Relaxed structures from a DFT study of the 180° domain wall on (10-10) in wurtzite Al0.741Ca0.130Si0.130N

They can include metastable forms and reference structures, such as a clean host or a free molecule. Learned potentials proposed many of the starting structures, and made any amorphous part.

The alloy with the wall at one place (Al80Ca14N108Si14), relaxed in r2SCAN+rVV10:
216
Lattice="10.0784 0 0 0 9.4999 0 -0.1005 1.7989 24.6772" pbc="T T T"
N 7.723 8.395 0.766
Al 9.819 2.394 0.941
N 7.954 2.531 0.853
N 7.772 5.455 0.885
Ca 10.012 8.621 0.89
N 2.746 2.236 0.979
Al 4.671 2.319 1.035
Al 4.729 5.447 1.016
Al 9.742 5.456 1.004
Al 4.656 8.632 1.026
N 2.621 8.725 0.992
N 2.882 5.49 1.139
Ca 7.302 0.705 1.81
Si 2.187 0.77 1.841
N 0.275 3.925 1.841
Al 7.21 3.876 1.804
Al 7.185 7.048 1.787
Al 2.174 3.946 1.873
N 5.333 3.859 1.861
N 5.264 7.061 1.897
N 5.085 0.722 1.96
N 0.463 0.993 2.017
N 0.362 6.797 2.008
Al 2.197 6.976 1.954
N 2.91 0.554 3.443
Si 4.647 0.703 3.633
Al 4.686 3.946 3.645
N 2.865 4.036 3.554
N 7.685 3.805 3.723
Al 9.712 3.889 3.686
Al 4.665 7.03 3.691
Al 9.742 7.025 3.683
N 7.79 7.075 3.656
Al 9.739 0.838 3.772
N 2.789 7.076 3.759
N 7.817 0.805 3.98
N 5.255 2.192 4.523
Al 2.183 8.668 4.494
Si 7.187 2.285 4.622
N 0.026 2.393 4.569
Al 2.175 5.425 4.556
N 0.214 5.481 4.608
N 5.321 5.497 4.561
Al 7.187 5.491 4.576
N 0.268 8.649 4.551
Al 7.218 8.649 4.598
N 5.265 8.757 4.608
Ca 2.21 2.305 4.734
N 2.981 8.993 6.155
N 2.859 5.243 6.255
Al 9.684 8.66 6.345
N 7.371 2.321 6.369
Al 4.652 5.503 6.355
N 7.755 5.457 6.37
Al 9.685 5.47 6.388
Si 4.638 8.697 6.361
N 7.767 8.691 6.375
Al 4.707 2.351 6.533
Ca 9.668 2.341 6.738
N 2.921 2.312 6.831
Al 7.123 0.669 7.235
Ca 2.102 7.138 7.153
N 5.041 7.221 7.172
N 5.242 3.982 7.291
Al 7.094 3.968 7.252
Al 7.813 7.089 7.335
N 0.436 9.875 7.333
N 5.231 0.597 7.372
Al 2.261 0.72 7.385
Al 2.25 3.923 7.411
N 0.408 4.259 7.394
N 9.742 7.082 7.362
Al 5.398 7.16 9.023
N 7.272 3.923 9.129
Al 0.356 10.142 9.136
Al 0.338 3.974 9.182
Al 5.362 3.956 9.17
Al 0.17 7.105 9.225
N 7.333 7.239 9.186
N 7.151 10.099 9.232
Si 5.336 10.163 9.179
N 2.253 0.72 9.266
N 2.209 3.737 9.295
N 1.946 7.399 9.293
N 9.64 2.272 9.527
N 4.863 2.177 9.889
Al 7.863 2.339 9.917
N 5.101 5.618 9.947
Al 2.894 2.244 10.036
Al 7.813 5.503 10.029
N 4.744 8.734 10.015
N 9.699 5.513 10.113
Si 7.836 8.659 10.098
Ca 2.834 5.629 10.166
Al 2.745 8.726 10.153
N 9.576 8.72 10.171
Ca 0.207 2.293 11.731
N 2.449 2.036 11.806
Al 5.394 2.324 11.783
N 7.376 2.327 11.751
Al 5.427 5.551 11.786
N 7.215 8.575 11.817
N 7.348 5.625 11.873
Al 5.272 8.646 11.886
Al 0.175 5.612 11.958
Al 0.229 8.666 11.995
N 1.922 5.862 12.125
N 2.213 8.782 12.067
N 4.932 3.94 12.406
N 4.67 7.091 12.745
Al 7.922 3.945 12.781
Ca 2.682 3.968 12.847
Si 7.798 7.054 12.775
N 4.684 10.222 12.772
Si 2.866 10.269 12.788
Al 7.82 10.322 12.807
N 9.787 4.112 12.903
Al 2.77 7.168 12.906
N 9.547 7.172 12.885
N 9.625 10.046 12.982
N 7.068 6.897 14.343
N 7.05 1.083 14.457
N 2.276 10.353 14.504
Ca 5.363 3.937 14.593
N 7.591 3.936 14.597
Al 5.204 7.135 14.584
Al 0.331 10.274 14.633
Al 5.234 10.334 14.647
Al 0.126 4.049 14.718
Al 0.303 7.187 14.671
N 2.238 7.105 14.774
N 2.087 4.117 15.037
Al 7.828 5.522 15.432
N 9.8 2.318 15.52
Al 7.888 2.378 15.501
N 4.734 8.725 15.499
Ca 7.799 8.756 15.469
Si 2.72 5.609 15.649
N 9.697 5.737 15.59
N -0.003 8.74 15.634
Al 2.791 8.776 15.585
N 4.548 2.188 15.724
Al 2.718 2.428 15.658
N 4.464 5.725 15.662
N 6.905 5.392 17.077
Al 0.189 2.464 17.324
Al 0.294 5.633 17.326
N 2.2 5.629 17.348
Si 5.198 5.616 17.273
Al 5.28 2.375 17.403
N 7.218 2.352 17.425
Al 0.38 8.817 17.427
Al 5.231 8.833 17.368
N 2.282 8.867 17.42
N 2.103 2.445 17.451
N 7.063 9.073 17.547
N 9.556 4.087 17.92
N 4.641 7.107 18.005
Al 2.828 4.027 18.249
Al 7.712 4.024 18.173
N 4.747 4.127 18.209
Ca 7.831 7.125 18.25
Al 2.722 7.223 18.27
Al 2.787 10.43 18.337
Si 7.764 10.395 18.323
N 9.596 10.376 18.28
N 0.066 7.207 18.426
N 4.659 10.384 18.401
Ca 0.244 4.146 20.012
N 2.506 4.077 20.043
N 7.254 4.144 20.088
Al 0.229 10.427 20.094
N 7.245 10.431 20.067
N 2.129 10.477 20.079
Al 5.285 4.091 20.178
N 2.228 7.25 20.207
Si 0.353 7.276 20.158
Ca 5.127 7.297 20.18
Al 5.294 10.441 20.187
N 7.275 7.275 20.317
N 9.81 8.765 20.878
N 9.645 2.351 21.02
Al 2.846 2.509 20.997
Al 7.811 2.516 21.018
Al 7.824 5.758 21.049
Al 7.862 8.801 21.004
N 4.765 2.515 21.053
Al 2.826 5.548 21.095
N 9.719 5.995 21.098
Al 2.74 9.001 21.075
N 4.587 9.127 21.272
N 4.719 5.459 21.381
Al 0.263 2.475 22.735
N 2.029 5.408 22.734
Al 0.195 8.897 22.74
N 2.009 9.107 22.746
N 2.211 2.519 22.812
N 7.168 2.533 22.841
Al 0.221 5.646 22.835
Al 5.29 2.514 22.887
N 7.202 5.734 22.941
N 7.26 8.738 22.872
Al 5.328 8.867 22.948
Si 5.361 5.658 22.982
N 9.635 10.434 23.402
N 9.757 4.046 23.663
Al 2.736 4.052 23.709
Al 7.864 4.076 23.726
Ca 2.666 7.267 23.653
N 9.632 7.272 23.727
Al 7.823 10.405 23.672
Al 2.734 10.477 23.704
N 4.76 4.171 23.815
N 4.981 7.162 23.798
Si 7.811 7.283 23.765
N 4.673 10.452 23.84

The alloy with the wall at one place (Al80Ca14N108Si14), relaxed in r2SCAN+rVV10:
216
Lattice="10.0784 0 0 0 9.4999 0 -0.1005 1.7989 24.6772" pbc="T T T"
N 7.739 8.387 0.772
Al 9.839 2.389 0.948
N 7.976 2.531 0.855
N 7.786 5.452 0.89
Ca 10.023 8.607 0.904
N 2.759 2.228 0.989
Al 4.682 2.313 1.036
Al 4.743 5.443 1.013
Al 9.754 5.454 1.013
Al 4.668 8.623 1.026
N 2.633 8.712 0.988
N 2.894 5.489 1.125
Si 2.205 0.749 1.842
Ca 7.306 0.706 1.795
N 0.292 3.923 1.848
Al 7.225 3.872 1.803
Al 7.2 7.042 1.794
N 5.347 3.853 1.857
Al 2.189 3.953 1.869
N 5.277 7.055 1.895
N 5.093 0.715 1.959
N 0.484 0.981 2.024
N 0.371 6.786 2.035
Al 2.207 6.966 1.955
N 2.928 0.509 3.447
Si 4.661 0.684 3.63
Al 4.702 3.941 3.637
N 2.883 4.063 3.55
N 7.698 3.796 3.719
Al 9.715 3.895 3.689
Al 4.671 7.018 3.683
Al 9.752 7.015 3.716
N 7.801 7.065 3.664
Al 9.745 0.815 3.772
N 2.798 7.062 3.75
N 7.83 0.799 3.957
N 5.259 2.179 4.521
N 0.031 2.385 4.547
N 5.334 5.486 4.547
Al 2.196 8.632 4.521
Ca 2.209 2.297 4.628
Si 7.22 2.273 4.63
Al 2.187 5.434 4.576
Al 7.2 5.472 4.575
N 0.273 8.646 4.592
N 5.276 8.742 4.599
Al 7.23 8.655 4.587
N 0.212 5.465 4.655
N 3.002 8.884 6.192
N 2.883 5.284 6.276
Al 4.691 5.478 6.338
N 7.442 2.306 6.361
N 7.715 5.433 6.381
Al 9.641 5.489 6.446
Al 9.639 8.635 6.392
Si 4.682 8.664 6.354
N 7.732 8.709 6.368
Al 4.661 2.326 6.483
N 2.832 2.283 6.735
Ca 9.792 2.351 6.692
Ca 1.988 7.101 7.246
N 5.289 7.196 7.151
Al 7.137 0.692 7.29
N 5.249 3.931 7.282
Al 7.087 3.917 7.277
Al 7.374 7.1 7.27
N 5.224 0.597 7.37
Al 2.258 0.669 7.359
Al 2.274 3.932 7.415
N 9.733 7.08 7.363
N 0.437 9.839 7.434
N 0.434 4.311 7.528
N 7.728 3.845 9.045
Al 4.717 7.101 9.045
Si 4.648 0.699 9.097
Al 4.705 3.921 9.1
Al 9.654 3.98 9.123
N 7.785 10.119 9.142
Al 9.796 10.12 9.119
N 2.905 3.763 9.18
Al 9.523 7.125 9.198
N 2.945 7.327 9.198
N 7.6 7.256 9.2
N 2.913 10.152 9.166
N 0.299 2.3 9.635
N 5.256 2.159 9.833
Al 2.173 2.261 9.905
N 5.366 5.537 9.896
Al 7.163 2.292 9.952
Al 7.309 5.501 10.016
Si 7.136 8.702 10.025
N 5.35 8.797 9.991
Ca 1.964 5.548 10.073
N 0.234 8.616 10.134
Al 2.177 8.657 10.111
N 9.706 5.544 10.159
N 2.678 1.98 11.724
Al 4.619 2.244 11.704
N 7.554 2.34 11.725
Al 4.677 5.567 11.691
Ca 9.801 2.43 11.847
N 7.68 8.608 11.788
N 7.602 5.62 11.914
Al 9.697 8.641 11.919
Al 4.585 8.711 11.857
Al 9.558 5.599 12.04
N 2.935 5.834 11.997
N 2.705 8.736 12.01
N 5.148 3.886 12.389
N 5.29 7.173 12.624
Al 7.072 3.893 12.656
Si 7.026 7.057 12.686
Si 2.102 10.208 12.748
N 5.159 10.247 12.695
Al 7.043 10.36 12.675
Al 2.107 7.126 12.84
N 0.164 7.159 12.844
Ca 2.438 3.937 12.852
N 0.356 10.045 12.857
N 0.182 4.238 12.96
N 7.117 6.921 14.396
N 7.443 3.943 14.492
N 7.144 10.55 14.482
Al 5.234 7.172 14.604
Al 5.27 10.346 14.635
N 2.308 10.376 14.554
Ca 5.158 3.971 14.651
Al 0.3 7.201 14.725
Al 0.366 10.3 14.703
Al 0.252 4.096 14.75
N 2.231 7.106 14.793
N 2.233 4.123 15.095
Al 7.889 2.429 15.426
Al 7.822 5.487 15.377
N 9.806 2.379 15.502
N 4.757 8.747 15.488
Ca 7.781 8.749 15.513
N 9.695 5.723 15.61
N -0.045 8.769 15.643
Al 2.833 8.784 15.562
Al 2.768 2.406 15.691
Si 2.761 5.654 15.675
N 4.492 5.813 15.692
N 4.592 2.157 15.755
N 6.934 5.394 17.072
Al 0.192 2.483 17.328
Al 0.305 5.647 17.347
Si 5.236 5.645 17.29
Al 5.322 2.382 17.421
N 7.248 2.369 17.425
N 2.214 5.654 17.365
Al 0.388 8.834 17.435
N 2.295 8.877 17.404
Al 5.24 8.856 17.383
N 2.109 2.45 17.461
N 7.063 9.088 17.584
N 9.582 4.099 17.946
N 4.665 7.132 18.026
Al 2.844 4.041 18.247
Al 7.736 4.036 18.177
N 4.764 4.144 18.204
Ca 7.842 7.134 18.249
Al 2.741 7.243 18.279
Al 2.798 10.439 18.342
Si 7.78 10.415 18.328
N 9.613 10.392 18.283
N 0.075 7.227 18.433
N 4.669 10.4 18.416
N 2.531 4.083 20.045
Ca 0.27 4.151 20.031
N 7.269 4.153 20.095
Al 0.243 10.437 20.1
N 7.263 10.445 20.077
N 2.143 10.483 20.084
Al 5.3 4.1 20.182
Si 0.366 7.288 20.164
N 2.243 7.261 20.213
Ca 5.151 7.308 20.196
Al 5.312 10.449 20.196
N 7.298 7.282 20.32
N 9.824 8.776 20.885
N 9.66 2.357 21.032
Al 2.865 2.515 21
Al 7.826 2.526 21.026
Al 7.879 8.811 21.006
N 4.784 2.523 21.059
Al 2.845 5.554 21.097
Al 7.844 5.765 21.052
N 9.738 6.005 21.105
Al 2.755 9.009 21.078
N 4.601 9.136 21.281
N 4.735 5.465 21.387
Al 0.281 2.478 22.744
N 2.045 5.41 22.736
Al 0.21 8.903 22.747
N 2.022 9.113 22.747
N 2.228 2.523 22.814
Al 0.239 5.653 22.843
Al 5.307 2.519 22.892
N 7.185 2.537 22.851
N 7.221 5.737 22.945
N 7.278 8.743 22.876
Si 5.381 5.66 22.986
Al 5.349 8.874 22.953
N 9.654 10.44 23.416
Ca 2.693 7.273 23.64
Al 2.751 4.054 23.713
Al 7.886 4.081 23.729
N 9.779 4.051 23.669
N 9.648 7.278 23.735
Al 7.841 10.408 23.678
Al 2.749 10.479 23.703
N 4.774 4.174 23.819
N 5.004 7.166 23.8
Si 7.827 7.286 23.769
N 4.689 10.456 23.842

The alloy with the wall at one place (Al80Ca14N108Si14), relaxed in r2SCAN+rVV10:
216
Lattice="10.0784 0 0 0 9.4999 0 -0.1005 1.7989 24.6772" pbc="T T T"
N 7.739 8.384 0.781
Al 9.835 2.384 0.943
N 7.974 2.527 0.855
N 7.781 5.447 0.892
Ca 10.021 8.605 0.9
N 2.752 2.226 0.98
Al 4.675 2.311 1.027
Al 4.736 5.44 1.007
Al 9.749 5.449 1.008
Al 4.661 8.617 1.019
N 2.628 8.709 0.982
N 2.887 5.485 1.118
Si 2.203 0.747 1.836
Ca 7.302 0.704 1.796
N 0.289 3.918 1.843
Al 7.221 3.867 1.803
Al 7.196 7.038 1.796
N 5.342 3.849 1.853
Al 2.186 3.95 1.867
Al 2.204 6.963 1.95
N 5.273 7.05 1.893
N 5.088 0.711 1.952
N 0.482 0.979 2.019
N 0.369 6.783 2.029
N 2.928 0.511 3.443
N 2.883 4.062 3.549
Si 4.661 0.684 3.627
Al 4.702 3.942 3.634
N 7.698 3.797 3.719
Al 9.718 3.895 3.683
Al 4.672 7.018 3.682
Al 9.753 7.016 3.71
N 2.799 7.064 3.746
N 7.802 7.067 3.665
Al 9.748 0.818 3.765
N 7.832 0.803 3.957
N 5.262 2.18 4.521
N 0.038 2.386 4.54
N 5.336 5.487 4.548
Al 2.2 8.634 4.519
Ca 2.217 2.297 4.634
Si 7.218 2.276 4.629
Al 2.189 5.437 4.575
N 0.216 5.467 4.647
Al 7.202 5.474 4.575
N 0.277 8.648 4.584
N 5.28 8.744 4.6
Al 7.234 8.659 4.587
N 3.012 8.891 6.191
N 2.889 5.294 6.276
Al 4.697 5.486 6.342
N 7.439 2.312 6.362
N 7.722 5.439 6.379
Al 9.648 5.493 6.436
Al 9.649 8.643 6.381
Si 4.691 8.668 6.36
N 7.741 8.719 6.367
Al 4.675 2.334 6.491
N 2.849 2.292 6.739
Ca 9.791 2.354 6.681
Ca 1.997 7.112 7.25
N 5.303 7.202 7.159
Al 7.147 0.697 7.294
N 5.258 3.943 7.295
Al 7.097 3.927 7.28
Al 7.394 7.108 7.268
N 5.236 0.598 7.386
Al 2.274 0.679 7.362
Al 2.277 3.939 7.413
N 9.74 7.087 7.351
N 0.453 9.846 7.42
N 0.436 4.307 7.508
N 7.742 3.864 9.05
Si 4.664 0.708 9.116
Al 4.705 3.935 9.11
Al 9.681 3.993 9.117
Al 4.737 7.118 9.055
N 7.805 10.132 9.145
Al 9.823 10.131 9.103
N 2.932 0.668 9.173
N 2.906 3.783 9.179
Al 9.548 7.133 9.187
N 7.617 7.261 9.201
N 2.97 7.356 9.194
N 0.325 2.308 9.63
N 5.262 2.172 9.848
Al 2.202 2.276 9.915
N 5.352 5.553 9.923
Al 7.164 2.31 9.953
Al 7.273 5.511 10.008
Si 7.168 8.712 10.036
N 5.377 8.808 10.031
Ca 2.031 5.588 10.093
N 9.772 5.558 10.129
N 0.274 8.633 10.118
Al 2.222 8.68 10.128
N 2.728 2.004 11.737
Al 4.676 2.271 11.74
N 7.526 2.353 11.725
Ca 9.762 2.35 11.81
Al 4.736 5.568 11.762
N 7.725 8.622 11.781
N 7.583 5.637 11.886
Al 9.76 8.647 11.896
Al 4.674 8.71 11.919
Al 9.526 5.605 11.969
N 2.775 8.749 12.033
N 2.989 5.838 12.052
N 5.226 3.899 12.422
Al 7.111 3.91 12.694
Si 7.144 7.079 12.745
Al 7.13 10.373 12.722
Ca 2.205 3.963 12.815
N 0.216 7.133 12.777
N 5.389 7.195 12.818
Si 2.139 10.23 12.769
N 5.242 10.262 12.795
N -0.044 4.191 12.923
Al 2.101 7.14 12.856
N 0.428 10.03 12.89
N 7.859 6.944 14.315
N 7.92 10.513 14.362
N 2.637 10.463 14.485
Ca 4.729 3.951 14.627
N 7.6 3.955 14.598
Al 9.563 4.022 14.65
Al 4.476 7.159 14.624
Al 9.723 7.175 14.577
Al 4.545 10.344 14.588
Al 9.736 10.287 14.608
N 2.564 7.049 14.732
N 2.536 4.111 15.017
Al 7.14 5.559 15.401
Ca 7.037 8.766 15.362
Al 7.22 2.331 15.489
N 0.095 2.402 15.482
N 0.173 5.648 15.541
N 4.605 8.769 15.529
N 5.369 2.079 15.632
Al 1.985 2.472 15.557
Si 1.977 5.582 15.576
N 5.294 5.861 15.562
N 0.145 8.721 15.557
Al 2.379 8.787 15.563
N 7.083 5.434 17.282
N 2.163 5.625 17.348
Si 5.342 5.667 17.286
N 2.089 2.447 17.438
Al 5.358 2.376 17.438
Al 0.128 2.46 17.363
Al 0.252 5.625 17.423
Al 0.326 8.806 17.414
N 2.221 8.865 17.449
Al 5.093 8.879 17.377
N 7.284 2.395 17.53
N 6.956 9.149 17.528
N 9.601 4.07 18.007
N 4.605 7.103 17.974
N 4.783 4.141 18.116
Al 2.866 4.037 18.161
Al 2.706 7.201 18.236
Al 7.783 4.042 18.28
Ca 7.825 7.273 18.268
N 9.57 10.343 18.274
Si 7.743 10.406 18.333
Al 2.739 10.451 18.328
N 0.022 7.213 18.432
N 4.604 10.432 18.406
N 2.609 4.069 19.996
Ca 0.342 4.118 20.07
N 7.235 4.126 20.147
Al 0.215 10.409 20.099
N 7.236 10.412 20.085
N 2.111 10.479 20.082
Al 5.262 4.086 20.176
N 2.213 7.236 20.189
Si 0.341 7.265 20.16
Ca 5.123 7.29 20.153
Al 5.286 10.434 20.187
N 7.263 7.271 20.342
N 9.802 8.752 20.886
N 9.635 2.334 21.025
Al 2.871 2.498 20.984
Al 7.801 2.506 21.037
Al 7.82 5.744 21.047
Al 7.852 8.794 21.029
N 4.779 2.502 21.063
Al 2.849 5.544 21.073
N 9.715 5.976 21.091
Al 2.728 8.989 21.06
N 4.577 9.111 21.26
N 4.729 5.467 21.381
Al 0.266 2.456 22.738
N 2.027 5.385 22.702
Al 0.2 8.883 22.745
N 2.013 9.09 22.74
N 2.216 2.507 22.798
Al 0.22 5.636 22.83
Al 5.3 2.505 22.893
N 7.175 2.518 22.866
N 7.261 8.731 22.888
Al 5.329 8.856 22.938
Si 5.374 5.654 22.979
N 7.21 5.726 22.952
N 9.643 10.419 23.413
Ca 2.677 7.244 23.631
Al 2.739 4.04 23.697
N 9.77 4.034 23.664
Al 7.876 4.069 23.73
N 9.637 7.261 23.73
Al 7.83 10.393 23.687
Al 2.738 10.462 23.692
N 4.762 4.165 23.81
N 4.989 7.155 23.794
Si 7.815 7.271 23.771
N 4.677 10.44 23.833
